Relaxed surfaces of LaNiSn2 (Cmcm)

Miller indices refer to the conventional cell with roughly a = 4.5 Å, b = 18.0 Å, c = 4.5 Å. A slab's termination, or an adsorbate's site, needn't be the most stable one. Unless it was free, the lattice is the bulk crystal's, which may come from another functional.

A (131) slab with H added as an adsorbate (1 H, 6 La, 6 Ni and 12 Sn atoms), relaxed in r2SCAN with the first 13 atoms held:
25
Lattice="6.4182 0 0 -1.6241 10.3364 0 0 0 23.0127" pbc="T T F"
Sn 0.509 4.743 7.2
Ni 2.329 0.341 7.267
Sn -0.919 8.753 7.327
La 5.704 1.515 7.359
Sn 2.564 2.794 7.353
Sn 2.461 8.855 7.354
La 3.907 5.872 7.748
Ni 0.837 7.005 8.199
Ni 3.98 9.221 9.535
La 2.391 0.137 9.889
Sn 3.933 3.349 9.897
Sn -0.772 7.402 10.223
Sn 2.317 7.418 10.29
Sn 5.646 1.139 10.61
La 0.777 4.365 10.567
Ni 4.001 5.587 11.037
Ni 0.684 7.866 12.288
La 4.084 8.939 12.78
Sn 0.588 1.71 13.148
Sn 2.441 6.134 13.148
La 3.864 3 13.217
Sn -0.802 5.92 13.206
Sn 1.037 10.109 13.312
Ni 1.013 4.118 13.535
H 2.041 3.71 14.589

A (131) slab with H added as an adsorbate (1 H, 6 La, 6 Ni and 12 Sn atoms), relaxed in r2SCAN with the first 13 atoms held:
25
Lattice="6.4182 0 0 -1.6241 10.3364 0 0 0 23.0127" pbc="T T F"
Sn 0.509 4.743 7.2
Ni 2.329 0.341 7.267
Sn -0.919 8.753 7.327
La 5.704 1.515 7.359
Sn 2.564 2.794 7.353
Sn 2.461 8.855 7.354
La 3.907 5.872 7.748
Ni 0.837 7.005 8.199
Ni 3.98 9.221 9.535
La 2.391 0.137 9.889
Sn 3.933 3.349 9.897
Sn -0.772 7.402 10.223
Sn 2.317 7.418 10.29
Sn 5.662 1.131 10.601
La 0.737 4.352 10.607
Ni 3.983 5.611 10.985
Ni 0.789 7.787 12.389
La 4.024 8.933 12.752
Sn 2.51 5.809 13.145
Sn 0.571 1.656 13.189
La 3.917 2.865 13.165
Ni 0.7 4.1 13.245
Sn -0.929 5.989 13.229
Sn 1.019 10.117 13.293
H 1.945 7.678 13.508

A (131) slab with CO added as an adsorbate (1 C, 6 La, 6 Ni, 1 O and 12 Sn atoms), relaxed in r2SCAN with the first 13 atoms held:
26
Lattice="6.4182 0 0 -1.6241 10.3364 0 0 0 23.0127" pbc="T T F"
Sn 0.509 4.743 7.2
Ni 2.329 0.341 7.267
Sn -0.919 8.753 7.327
La 5.704 1.515 7.359
Sn 2.564 2.794 7.353
Sn 2.461 8.855 7.354
La 3.907 5.872 7.748
Ni 0.837 7.005 8.199
Ni 3.98 9.221 9.535
La 2.391 0.137 9.889
Sn 3.933 3.349 9.897
Sn -0.772 7.402 10.223
Sn 2.317 7.418 10.29
Sn 5.621 1.126 10.607
La 0.781 4.384 10.581
Ni 4.013 5.581 11.004
Ni 0.702 7.835 12.304
La 4.094 8.934 12.779
Sn 0.706 1.755 12.976
Sn 2.446 6.088 13.109
Sn -0.836 5.945 13.182
La 3.959 2.985 13.32
Sn 1.047 10.085 13.317
Ni 0.926 4.122 13.735
C 1.848 3.748 15.148
O 2.808 3.36 15.724

A (131) slab with CO added as an adsorbate (1 C, 6 La, 6 Ni, 1 O and 12 Sn atoms), relaxed in r2SCAN with the first 13 atoms held:
26
Lattice="6.4182 0 0 -1.6241 10.3364 0 0 0 23.0127" pbc="T T F"
Sn 0.509 4.743 7.2
Ni 2.329 0.341 7.267
Sn -0.919 8.753 7.327
La 5.704 1.515 7.359
Sn 2.564 2.794 7.353
Sn 2.461 8.855 7.354
La 3.907 5.872 7.748
Ni 0.837 7.005 8.199
Ni 3.98 9.221 9.535
La 2.391 0.137 9.889
Sn 3.933 3.349 9.897
Sn -0.772 7.402 10.223
Sn 2.317 7.418 10.29
Sn 5.626 1.129 10.613
La 0.78 4.384 10.579
Ni 4.005 5.582 11.001
Ni 0.71 7.823 12.309
La 4.079 8.941 12.779
Sn 0.699 1.778 13.001
Sn 2.443 6.069 13.137
La 3.898 3.007 13.216
Sn -0.843 5.94 13.155
Sn 1.028 10.088 13.316
Ni 0.895 4.135 13.776
C 1.054 4.073 15.507
O 1.152 4.038 16.655

A (131) slab (6 La, 6 Ni and 12 Sn atoms), relaxed in r2SCAN with the first 13 atoms held:
24
Lattice="6.4182 0 0 -1.6241 10.3364 0 0 0 23.0127" pbc="T T F"
Sn 0.509 4.743 7.2
Ni 2.329 0.341 7.267
Sn -0.919 8.753 7.327
La 5.704 1.515 7.359
Sn 2.564 2.794 7.353
Sn 2.461 8.855 7.354
La 3.907 5.872 7.748
Ni 0.837 7.005 8.199
Ni 3.98 9.221 9.535
La 2.391 0.137 9.889
Sn 3.933 3.349 9.897
Sn -0.772 7.402 10.223
Sn 2.317 7.418 10.29
Sn 5.656 1.135 10.613
La 0.775 4.346 10.616
Ni 3.986 5.598 10.981
Ni 0.709 7.813 12.312
La 4.059 8.945 12.767
Sn 0.598 1.686 13.173
La 3.883 2.963 13.156
Sn -0.912 5.961 13.166
Sn 2.461 6.061 13.186
Ni 0.84 4.137 13.252
Sn 1.033 10.074 13.313
